Relaxed crystal structures

CsRe8Te8Se8Cl31 (P1), relaxed in HSE06+D3:
{"group": "P1", "cell": {"a": 10.992, "b": 10.525, "c": 13.048, "alpha": 90.48, "beta": 89.84, "gamma": 89.81}, "sites": [["Cs", "1a", 0.4799, 0.0741, 0.1313], ["Re", "1a", 0.0223, 0.1273, 0.0809], ["Re", "1a", 0.9684, 0.8735, 0.0746], ["Re", "1a", 0.1191, 0.9725, 0.9268], ["Re", "1a", 0.8797, 0.0332, 0.9244], ["Re", "1a", 0.5299, 0.6246, 0.5769], ["Re", "1a", 0.4621, 0.3777, 0.5724], ["Re", "1a", 0.6143, 0.468, 0.4216], ["Re", "1a", 0.3774, 0.54, 0.4237], ["Te", "1a", 0.2025, 0.2931, 0.1402], ["Te", "1a", 0.8129, 0.6875, 0.1253], ["Te", "1a", 0.2863, 0.7964, 0.867], ["Te", "1a", 0.7179, 0.2082, 0.8549], ["Te", "1a", 0.7047, 0.7908, 0.6353], ["Te", "1a", 0.289, 0.2103, 0.6296], ["Te", "1a", 0.7851, 0.2959, 0.364], ["Te", "1a", 0.2148, 0.7179, 0.3666], ["Se", "1a", 0.0435, 0.1881, 0.9051], ["Se", "1a", 0.9574, 0.8203, 0.8951], ["Se", "1a", 0.1691, 0.9582, 0.1067], ["Se", "1a", 0.8205, 0.0411, 0.1027], ["Se", "1a", 0.5457, 0.6853, 0.3997], ["Se", "1a", 0.4451, 0.3233, 0.3928], ["Se", "1a", 0.6694, 0.4478, 0.5996], ["Se", "1a", 0.3224, 0.5541, 0.6028], ["Cl", "1a", 0.0597, 0.661, 0.089], ["Cl", "1a", 0.9041, 0.3229, 0.0968], ["Cl", "1a", 0.6723, 0.9472, 0.9033], ["Cl", "1a", 0.3253, 0.058, 0.9064], ["Cl", "1a", 0.5407, 0.1612, 0.5859], ["Cl", "1a", 0.4531, 0.8416, 0.5985], ["Cl", "1a", 0.1667, 0.4656, 0.4052], ["Cl", "1a", 0.8223, 0.55, 0.4031], ["Cl", "1a", 0.0407, 0.1509, 0.2655], ["Cl", "1a", 0.9438, 0.844, 0.26], ["Cl", "1a", 0.1437, 0.9508, 0.7404], ["Cl", "1a", 0.8631, 0.0546, 0.7373], ["Cl", "1a", 0.5534, 0.6458, 0.7627], ["Cl", "1a", 0.4415, 0.3514, 0.7575], ["Cl", "1a", 0.6354, 0.443, 0.2355], ["Cl", "1a", 0.3559, 0.5658, 0.2387], ["Cl", "1a", 0.1217, 0.7959, 0.516], ["Cl", "1a", 0.8767, 0.225, 0.5147], ["Cl", "1a", 0.7847, 0.8797, 0.4863], ["Cl", "1a", 0.2025, 0.1312, 0.4789], ["Cl", "1a", 0.6122, 0.3046, -0.0068], ["Cl", "1a", 0.386, 0.7288, 0.0161], ["Cl", "1a", 0.2967, 0.3698, 0.988], ["Cl", "1a", 0.7294, 0.6139, 0.9719], ["Cl", "1a", 0.1169, 0.332, 0.6744], ["Cl", "1a", 0.8799, 0.6684, 0.6689], ["Cl", "1a", 0.3345, 0.9035, 0.3344], ["Cl", "1a", 0.676, 0.1032, 0.3341], ["Cl", "1a", 0.629, 0.7926, 0.1759], ["Cl", "1a", 0.8337, 0.3882, 0.8151], ["Cl", "1a", 0.1792, 0.6076, 0.8346]]}

Re8Te8Se8AtCl31 (P1), relaxed in HSE06+D3:
{"group": "P1", "cell": {"a": 10.655, "b": 10.811, "c": 13.049, "alpha": 90.21, "beta": 90.2, "gamma": 90.47}, "sites": [["At", "1a", 0.9594, 0.374, 0.0939], ["Re", "1a", 0.0424, 0.1223, 0.0755], ["Re", "1a", 0.9677, 0.8834, 0.0773], ["Re", "1a", 0.1261, 0.9648, 0.9244], ["Re", "1a", 0.883, 0.0355, 0.9235], ["Re", "1a", 0.5327, 0.6205, 0.5749], ["Re", "1a", 0.466, 0.3781, 0.5738], ["Re", "1a", 0.6204, 0.4674, 0.4218], ["Re", "1a", 0.3753, 0.5321, 0.4231], ["Te", "1a", 0.2284, 0.2808, 0.1345], ["Te", "1a", 0.7869, 0.7221, 0.1369], ["Te", "1a", 0.2887, 0.7864, 0.8673], ["Te", "1a", 0.715, 0.2069, 0.862], ["Te", "1a", 0.708, 0.7888, 0.6342], ["Te", "1a", 0.2916, 0.2097, 0.6329], ["Te", "1a", 0.7893, 0.2938, 0.3663], ["Te", "1a", 0.2063, 0.7052, 0.3674], ["Se", "1a", 0.0592, 0.1765, 0.897], ["Se", "1a", 0.95, 0.8236, 0.8994], ["Se", "1a", 0.1834, 0.9505, 0.1031], ["Se", "1a", 0.8267, 0.0576, 0.1016], ["Se", "1a", 0.5476, 0.6772, 0.3966], ["Se", "1a", 0.4475, 0.3224, 0.3948], ["Se", "1a", 0.6792, 0.4522, 0.5999], ["Se", "1a", 0.3199, 0.5464, 0.6019], ["Cl", "1a", 0.0488, 0.6754, 0.0986], ["Cl", "1a", 0.6681, 0.9555, 0.9064], ["Cl", "1a", 0.3417, 0.04, 0.9047], ["Cl", "1a", 0.5486, 0.1681, 0.5905], ["Cl", "1a", 0.4504, 0.8303, 0.5942], ["Cl", "1a", 0.162, 0.4494, 0.4049], ["Cl", "1a", 0.8339, 0.5501, 0.4038], ["Cl", "1a", 0.063, 0.1459, 0.2613], ["Cl", "1a", 0.9436, 0.8641, 0.2634], ["Cl", "1a", 0.147, 0.9397, 0.7386], ["Cl", "1a", 0.8602, 0.0541, 0.7373], ["Cl", "1a", 0.5566, 0.6427, 0.7609], ["Cl", "1a", 0.4468, 0.355, 0.7596], ["Cl", "1a", 0.6419, 0.445, 0.2362], ["Cl", "1a", 0.3508, 0.5571, 0.2377], ["Cl", "1a", 0.1184, 0.7827, 0.518], ["Cl", "1a", 0.8792, 0.219, 0.5168], ["Cl", "1a", 0.7868, 0.8806, 0.4855], ["Cl", "1a", 0.2107, 0.1175, 0.4845], ["Cl", "1a", 0.6269, 0.2899, 0.0106], ["Cl", "1a", 0.3798, 0.7106, 0.0173], ["Cl", "1a", 0.3072, 0.3709, 0.985], ["Cl", "1a", 0.7107, 0.6247, 0.9879], ["Cl", "1a", 0.1113, 0.3259, 0.6709], ["Cl", "1a", 0.8889, 0.6731, 0.672], ["Cl", "1a", 0.3249, 0.8844, 0.3309], ["Cl", "1a", 0.6729, 0.1131, 0.3301], ["Cl", "1a", 0.6076, 0.8402, 0.1701], ["Cl", "1a", 0.4078, 0.1514, 0.1655], ["Cl", "1a", 0.8317, 0.3866, 0.8208], ["Cl", "1a", 0.1668, 0.6072, 0.8342]]}

CuRe8Te8Se8Cl31 (P1), relaxed in HSE06+D3:
{"group": "P1", "cell": {"a": 10.738, "b": 10.471, "c": 12.938, "alpha": 89.64, "beta": 89.07, "gamma": 89.88}, "sites": [["Cu", "1a", 0.2893, 0.3867, 0.9074], ["Re", "1a", 0.0406, 0.1363, 0.0663], ["Re", "1a", 0.9709, 0.8869, 0.0816], ["Re", "1a", 0.1286, 0.9599, 0.924], ["Re", "1a", 0.8867, 0.0331, 0.9193], ["Re", "1a", 0.5263, 0.6161, 0.584], ["Re", "1a", 0.4461, 0.3714, 0.5774], ["Re", "1a", 0.6091, 0.4616, 0.4262], ["Re", "1a", 0.3695, 0.5421, 0.4286], ["Te", "1a", 0.2299, 0.3129, 0.0851], ["Te", "1a", 0.7966, 0.7163, 0.144], ["Te", "1a", 0.2952, 0.7765, 0.8737], ["Te", "1a", 0.7238, 0.2128, 0.8541], ["Te", "1a", 0.7079, 0.7789, 0.6422], ["Te", "1a", 0.2559, 0.2097, 0.6212], ["Te", "1a", 0.7715, 0.2797, 0.3617], ["Te", "1a", 0.2137, 0.7296, 0.3666], ["Se", "1a", 0.0615, 0.1752, 0.8834], ["Se", "1a", 0.956, 0.813, 0.906], ["Se", "1a", 0.1821, 0.9631, 0.1056], ["Se", "1a", 0.8277, 0.0662, 0.0979], ["Se", "1a", 0.5469, 0.683, 0.4057], ["Se", "1a", 0.4324, 0.3233, 0.3954], ["Se", "1a", 0.6617, 0.4318, 0.6049], ["Se", "1a", 0.3102, 0.5544, 0.6092], ["Cl", "1a", 0.0551, 0.6721, 0.1105], ["Cl", "1a", 0.961, 0.3536, 0.0663], ["Cl", "1a", 0.6731, 0.9537, 0.9056], ["Cl", "1a", 0.3471, 0.0253, 0.8969], ["Cl", "1a", 0.5149, 0.151, 0.5921], ["Cl", "1a", 0.4543, 0.835, 0.6096], ["Cl", "1a", 0.1545, 0.4735, 0.4058], ["Cl", "1a", 0.8239, 0.5372, 0.4096], ["Cl", "1a", 0.0453, 0.1702, 0.2505], ["Cl", "1a", 0.941, 0.8729, 0.2689], ["Cl", "1a", 0.1518, 0.9202, 0.7385], ["Cl", "1a", 0.8679, 0.0424, 0.731], ["Cl", "1a", 0.5515, 0.6263, 0.7721], ["Cl", "1a", 0.4202, 0.3344, 0.7707], ["Cl", "1a", 0.6347, 0.447, 0.2381], ["Cl", "1a", 0.3551, 0.5703, 0.2421], ["Cl", "1a", 0.1146, 0.8076, 0.5155], ["Cl", "1a", 0.8587, 0.1968, 0.5121], ["Cl", "1a", 0.7797, 0.875, 0.4899], ["Cl", "1a", 0.1851, 0.1379, 0.4648], ["Cl", "1a", 0.6251, 0.2981, -0.0006], ["Cl", "1a", 0.3935, 0.7093, 0.0236], ["Cl", "1a", 0.7249, 0.6183, 0.9939], ["Cl", "1a", 0.0841, 0.3428, 0.6557], ["Cl", "1a", 0.8899, 0.6581, 0.6692], ["Cl", "1a", 0.3427, 0.9095, 0.3359], ["Cl", "1a", 0.6484, 0.0998, 0.3268], ["Cl", "1a", 0.6135, 0.8348, 0.1743], ["Cl", "1a", 0.4013, 0.1868, 0.1415], ["Cl", "1a", 0.8409, 0.3974, 0.8173], ["Cl", "1a", 0.178, 0.5738, 0.8576]]}
